Relaxed surfaces of ZrAuZn2 (Fm-3m)

Miller indices refer to the conventional cell with roughly a = 6.5 Å. A slab's termination, or an adsorbate's site, needn't be the most stable one. Unless it was free, the lattice is the bulk crystal's, which may come from another functional.

A (110) slab (7 Au, 14 Zn and 7 Zr atoms), relaxed in r2SCAN:
28
Lattice="4.53 0 0 0 6.4064 0 0 0 28.5899" pbc="T T F"
Zn 2.265 1.673 7.027
Zn 2.265 4.734 7.027
Zr 0 0 7.614
Au 0 3.203 7.669
Zr 2.265 3.203 9.441
Au 2.265 0 9.79
Zn 0 1.546 9.863
Zn 0 4.86 9.863
Zn 2.265 1.677 11.925
Zn 2.265 4.73 11.925
Au 0 3.203 11.952
Zr 0 0 12.164
Au 2.265 0 14.295
Zn 0 1.691 14.295
Zr 2.265 3.203 14.295
Zn 0 4.715 14.295
Zr 0 0 16.426
Au 0 3.203 16.638
Zn 2.265 1.677 16.665
Zn 2.265 4.73 16.665
Zn 0 1.546 18.727
Zn 0 4.86 18.727
Au 2.265 0 18.8
Zr 2.265 3.203 19.148
Au 0 3.203 20.921
Zr 0 0 20.976
Zn 2.265 1.673 21.563
Zn 2.265 4.734 21.563

A (331) slab (14 Au, 28 Zn and 14 Zr atoms), relaxed in r2SCAN with the first 22 atoms held:
56
Lattice="4.53 0 0 0 19.7457 0 0 0 25.288" pbc="T T F"
Zn 2.265 8.834 10.807
Zn 0 18.706 10.807
Zr 0 7.275 11.174
Zr 2.265 17.148 11.174
Zn 2.265 5.716 11.542
Zn 0 15.589 11.542
Au 0 4.157 11.909
Au 2.265 14.03 11.909
Zn 2.265 2.598 12.277
Zn 0 12.471 12.277
Zr 0 1.039 12.644
Zr 2.265 10.912 12.644
Zn 0 9.353 13.011
Zn 2.265 19.226 13.011
Au 2.265 7.794 13.379
Au 0 17.667 13.379
Zn 0 6.235 13.746
Zn 2.265 16.108 13.746
Zr 2.265 4.677 14.114
Zr 0 14.549 14.114
Zn 0 3.118 14.481
Zn 2.265 12.991 14.481
Zn 2.265 1.474 7.731
Au 0 2.918 7.923
Zn 0 11.315 8.068
Zr 2.265 9.806 8.332
Zn 2.265 18.025 8.322
Zr 0 19.71 8.317
Zn 0 8.162 8.369
Zn 0 5.511 8.551
Zn 2.265 15.287 8.868
Au 2.265 6.824 9.122
Au 0 16.742 9.115
Zr 2.265 3.844 9.414
Zr 0 13.671 9.582
Zn 2.265 12.06 9.941
Zn 0 2.086 10.246
Au 2.265 0.536 10.478
Au 0 10.37 10.606
Au 0 11.454 14.682
Au 2.265 1.543 14.81
Zn 0 19.739 15.042
Zn 2.265 9.765 15.347
Zr 0 8.153 15.706
Zr 2.265 17.98 15.874
Au 0 5.083 16.173
Au 2.265 15 16.166
Zn 2.265 6.537 16.42
Zn 0 16.313 16.737
Zn 0 13.663 16.919
Zr 0 2.114 16.971
Zn 2.265 3.8 16.966
Zr 2.265 12.018 16.956
Zn 0 10.509 17.22
Au 0 18.906 17.365
Zn 2.265 0.604 17.557

A (210) slab (8 Au, 16 Zn and 8 Zr atoms), relaxed in r2SCAN with the first 12 atoms held:
32
Lattice="6.4064 0 0 -3.2032 7.1625 0 0 0 25.7438" pbc="T T F"
Zn -1.602 3.581 11.081
Zn 1.602 3.581 11.081
Zr 0 1.433 11.798
Au 3.203 1.433 11.798
Zn -1.602 6.446 12.514
Zn 1.602 6.446 12.514
Au 0 4.298 13.23
Zr 3.203 4.298 13.23
Zn 1.602 2.149 13.946
Zn 4.805 2.149 13.946
Au 0 0 14.663
Zr 3.203 0 14.663
Zn -1.252 4.711 7.499
Zn 1.252 4.711 7.499
Au 0 7.052 7.789
Zr 3.203 6.588 7.884
Zr 3.203 3.306 8.775
Au 0 2.972 9.044
Zn 1.626 0.981 9.571
Zn 4.78 0.981 9.571
Zr 0 5.788 10.176
Au 3.203 5.728 10.464
Zn -1.588 4.934 15.37
Zn 1.588 4.934 15.37
Au 3.203 2.858 15.866
Zr 0 2.596 16.276
Au 0 5.74 17.285
Zr 3.203 6.305 17.302
Zn 1.96 1.027 17.395
Zn 4.446 1.027 17.395
Zn 1.895 3.905 18.053
Zn 4.511 3.905 18.053
